Relaxed structures from a DFT study of the Al vacancy on Al/Lu-terminated C15 Al2Lu(110)

They can include metastable forms and reference structures, such as a clean host or a free molecule. Learned potentials proposed many of the starting structures, and made any amorphous part.

A slab (Al63Lu32), relaxed in r2SCAN with the first 32 atoms held:
95
Lattice="10.8946 -7.7037 0 10.8946 7.7037 0 0 0 25" pbc="T T F"
Al 5.447 -2.889 6.5
Al 10.895 -2.889 6.5
Al 16.342 -2.889 6.5
Al 2.724 0.963 6.5
Al 8.171 0.963 6.5
Al 13.618 0.963 6.5
Al 19.066 0.963 6.5
Al 10.895 4.815 6.5
Lu 10.895 -5.778 7.862
Lu 8.171 -3.852 7.862
Lu 13.618 -3.852 7.862
Al 1.362 -0.963 7.862
Al 4.085 -0.963 7.862
Al 6.809 -0.963 7.862
Al 9.533 -0.963 7.862
Al 12.257 -0.963 7.862
Al 14.98 -0.963 7.862
Al 17.704 -0.963 7.862
Lu 5.447 1.926 7.862
Lu 10.895 1.926 7.862
Lu 16.342 1.926 7.862
Lu 8.171 3.852 7.862
Lu 13.618 3.852 7.862
Al 9.533 6.741 7.862
Al 5.447 -2.889 9.224
Al 10.895 -2.889 9.224
Al 16.342 -2.889 9.224
Al 2.724 0.963 9.224
Al 8.171 0.963 9.224
Al 13.618 0.963 9.224
Al 19.066 0.963 9.224
Al 10.895 4.815 9.224
Lu 10.897 -7.688 10.627
Al 9.523 -4.814 10.588
Al 12.253 -4.817 10.595
Lu 8.168 -1.944 10.621
Lu 13.618 -1.939 10.614
Lu 5.445 0.016 10.627
Lu 10.896 0.018 10.619
Lu 16.341 0.018 10.619
Al 4.089 2.886 10.595
Al 6.819 2.889 10.588
Al 9.541 2.889 10.598
Al 12.258 2.891 10.602
Al 14.978 2.891 10.603
Al 17.695 2.889 10.598
Lu 8.174 5.76 10.621
Lu 13.618 5.754 10.62
Al 5.426 -2.874 11.973
Al 10.888 -2.893 11.953
Al 16.349 -2.892 11.953
Al 2.724 0.957 11.956
Al 8.186 0.955 11.959
Al 13.618 0.96 11.966
Al 19.051 0.955 11.959
Al 10.916 4.829 11.973
Lu 10.834 -5.791 13.269
Lu 8.157 -3.854 13.289
Lu 13.618 -3.831 13.26
Al 6.816 -0.974 13.329
Al 9.536 -0.978 13.322
Al 12.256 -0.975 13.32
Al 14.981 -0.975 13.32
Al 17.701 -0.978 13.322
Lu 5.508 1.912 13.269
Lu 10.904 1.912 13.305
Lu 16.332 1.913 13.305
Lu 8.185 3.85 13.289
Lu 13.618 3.868 13.316
Al 9.526 6.729 13.329
Al 1.377 -0.91 13.384
Al 4.07 -0.91 13.384
Al 10.887 -2.874 14.805
Al 16.35 -2.874 14.805
Al 5.442 -2.846 14.812
Al 8.184 0.901 14.814
Al 13.618 0.894 14.828
Al 19.053 0.901 14.814
Al 10.899 4.857 14.812
Al 12.296 -4.983 15.838
Al 4.046 2.72 15.838
Lu 10.85 -7.65 15.941
Lu 13.618 -2.076 15.9
Lu 8.176 -2.018 15.926
Lu 10.907 0.044 15.92
Lu 16.33 0.044 15.92
Lu 5.492 0.053 15.941
Lu 8.165 5.686 15.926
Al 9.523 -4.834 16.002
Al 6.819 2.87 16.002
Al 9.541 2.882 15.996
Al 12.257 2.891 16.007
Al 14.979 2.891 16.007
Al 17.695 2.882 15.996
Lu 13.618 5.692 15.972
